Relaxed structures: Rh(001) on ThO2(110) (fluorite structure)

The metal film is strained to fit the substrate, and the learned potential PET-MAD placed it. DFT then relaxed the substrate's upper half and the film's two nearest planes, with the rest of the film rigid.

The substrate's slab alone (20 O and 10 Th atoms), relaxed in r2SCAN+rVV10:
30
Lattice="0 5.5869 0 -7.901 0 0 0 0 26.6994" pbc="T T F"
O -5.926 1.315 5.5
O -1.975 1.315 5.5
O -5.926 4.272 5.5
O -1.975 4.272 5.5
Th -7.9 0.001 5.588
Th -3.95 0.001 5.588
Th -5.925 2.794 7.338
Th -1.975 2.794 7.338
O -3.95 1.381 7.403
O 0 1.381 7.403
O -3.95 4.206 7.403
O 0 4.206 7.403
Th -3.951 0 9.384
Th 0 0 9.384
O -5.926 1.397 9.384
O -1.975 1.397 9.384
O -5.926 4.19 9.384
O -1.975 4.19 9.384
O -3.95 1.381 11.366
O 0.001 1.381 11.366
Th -5.925 2.794 11.431
Th -1.975 2.794 11.431
O -3.95 4.206 11.367
O 0 4.206 11.367
Th -7.9 0.001 13.182
Th -3.949 0.001 13.182
O -5.926 1.317 13.27
O -1.975 1.317 13.27
O -5.926 4.273 13.27
O -1.975 4.273 13.27

The strained film alone (24 Rh atoms), relaxed in r2SCAN+rVV10:
24
Lattice="0 5.5869 0 -7.901 0 0 0 0 26.6994" pbc="T T F"
Rh -7.561 1.553 15.67
Rh -4.927 1.553 15.67
Rh -2.293 1.553 15.67
Rh -7.561 4.347 15.67
Rh -4.927 4.347 15.67
Rh -2.293 4.347 15.67
Rh -6.249 0.158 17.467
Rh -3.615 0.158 17.467
Rh -0.981 0.158 17.467
Rh -6.249 2.952 17.467
Rh -3.615 2.952 17.467
Rh -0.981 2.952 17.467
Rh -7.566 1.555 19.334
Rh -4.933 1.555 19.334
Rh -2.299 1.555 19.334
Rh -7.566 4.348 19.334
Rh -4.933 4.348 19.334
Rh -2.299 4.348 19.334
Rh -6.249 0.158 21.228
Rh -3.616 0.158 21.228
Rh -0.982 0.158 21.228
Rh -6.249 2.952 21.228
Rh -3.616 2.952 21.228
Rh -0.982 2.952 21.228
